Relaxed structures from a DFT study of Al on Ta's site in Ta (Im-3m)

They can include metastable forms and reference structures, such as a clean host or a free molecule. Learned potentials proposed many of the starting structures, and made any amorphous part.

A periodic cell (AlTa127), relaxed in PBEsol:
128
Lattice="0 13.1224 0 13.1224 0 0 0 0 -13.1224" pbc="T T T"
Ta 0.001 0.001 -13.119
Ta 6.563 3.276 -13.12
Ta 3.277 6.561 -13.119
Ta 9.847 6.562 -13.12
Ta 6.562 9.846 -13.12
Ta 4.911 1.639 -11.483
Ta 8.214 1.639 -11.482
Ta 1.657 1.659 -11.501
Ta 11.466 1.657 -11.5
Ta 1.639 4.909 -11.483
Ta 4.924 4.923 -11.48
Ta 8.201 4.923 -11.48
Ta 11.483 4.91 -11.482
Ta 1.64 8.212 -11.483
Ta 4.923 8.2 -11.48
Ta 8.201 8.2 -11.48
Ta 11.485 8.214 -11.482
Ta 1.658 11.467 -11.501
Ta 4.91 11.484 -11.484
Ta 8.213 11.483 -11.483
Ta 11.466 11.466 -11.501
Al 0.001 0.001 -9.845
Ta 3.276 0.001 -9.845
Ta 6.563 -0.001 -9.844
Ta 9.849 0 -9.843
Ta 0 3.275 -9.843
Ta 3.284 3.283 -9.844
Ta 6.563 3.28 -9.843
Ta 9.84 3.283 -9.842
Ta 0 6.562 -9.843
Ta 3.281 6.561 -9.844
Ta 6.562 6.561 -9.844
Ta 9.843 6.562 -9.843
Ta 0.001 9.848 -9.844
Ta 3.283 9.84 -9.844
Ta 6.562 9.842 -9.844
Ta 9.841 9.839 -9.843
Ta 4.91 1.639 -8.206
Ta 8.213 1.638 -8.204
Ta 1.658 1.658 -8.187
Ta 11.467 1.657 -8.186
Ta 1.639 4.909 -8.204
Ta 4.923 4.923 -8.207
Ta 8.2 4.923 -8.207
Ta 11.484 4.909 -8.204
Ta 1.64 8.213 -8.205
Ta 4.922 8.2 -8.208
Ta 8.2 8.2 -8.207
Ta 11.485 8.213 -8.204
Ta 1.657 11.467 -8.187
Ta 4.91 11.484 -8.205
Ta 8.213 11.483 -8.205
Ta 11.468 11.467 -8.186
Ta 0.002 0 -6.568
Ta 3.284 0.001 -6.561
Ta 6.561 0 -6.564
Ta 9.84 -0.001 -6.561
Ta 0.001 3.283 -6.56
Ta 3.286 3.285 -6.558
Ta 6.562 3.276 -6.569
Ta 9.837 3.286 -6.559
Ta 0.001 6.562 -6.563
Ta 3.276 6.561 -6.567
Ta 6.561 6.562 -6.552
Ta 9.847 6.562 -6.568
Ta 0.002 9.84 -6.561
Ta 3.285 9.838 -6.559
Ta 6.561 9.846 -6.569
Ta 9.838 9.837 -6.559
Ta 1.639 1.639 -4.934
Ta 4.924 1.637 -4.921
Ta 8.2 1.637 -4.922
Ta 11.484 1.638 -4.935
Ta 1.637 4.923 -4.921
Ta 4.922 4.922 -4.922
Ta 8.201 4.922 -4.922
Ta 11.486 4.924 -4.921
Ta 1.637 8.2 -4.921
Ta 4.922 8.2 -4.922
Ta 8.2 8.201 -4.922
Ta 11.487 8.201 -4.921
Ta 1.64 11.484 -4.933
Ta 4.923 11.486 -4.921
Ta 8.199 11.486 -4.921
Ta 11.484 11.483 -4.934
Ta 0 0 -3.282
Ta 3.282 0.001 -3.282
Ta 6.562 0.001 -3.282
Ta 9.841 -0.001 -3.283
Ta 0 3.281 -3.283
Ta 3.276 3.277 -3.282
Ta 6.562 3.292 -3.283
Ta 9.847 3.277 -3.283
Ta 0.001 6.562 -3.282
Ta 3.292 6.561 -3.282
Ta 6.561 6.561 -3.283
Ta 9.831 6.562 -3.283
Ta 0.002 9.843 -3.282
Ta 3.277 9.847 -3.281
Ta 6.561 9.83 -3.282
Ta 9.846 9.847 -3.283
Ta 1.639 1.64 -1.631
Ta 4.924 1.638 -1.644
Ta 8.201 1.637 -1.644
Ta 11.483 1.639 -1.632
Ta 1.636 4.923 -1.643
Ta 4.923 4.922 -1.643
Ta 8.201 4.923 -1.644
Ta 11.485 4.924 -1.644
Ta 1.637 8.2 -1.643
Ta 4.922 8.2 -1.643
Ta 8.201 8.2 -1.644
Ta 11.487 8.201 -1.644
Ta 1.64 11.484 -1.63
Ta 4.924 11.486 -1.644
Ta 8.2 11.485 -1.644
Ta 11.483 11.483 -1.631
Ta 3.283 0.002 -0.005
Ta 6.562 0.001 -0.002
Ta 9.84 0 -0.004
Ta -0.001 3.283 -0.005
Ta 3.286 3.286 -0.007
Ta 9.838 3.285 -0.007
Ta 0 6.562 -0.001
Ta 6.562 6.561 -0.012
Ta 0.002 9.84 -0.004
Ta 3.285 9.837 -0.006
Ta 9.838 9.837 -0.006
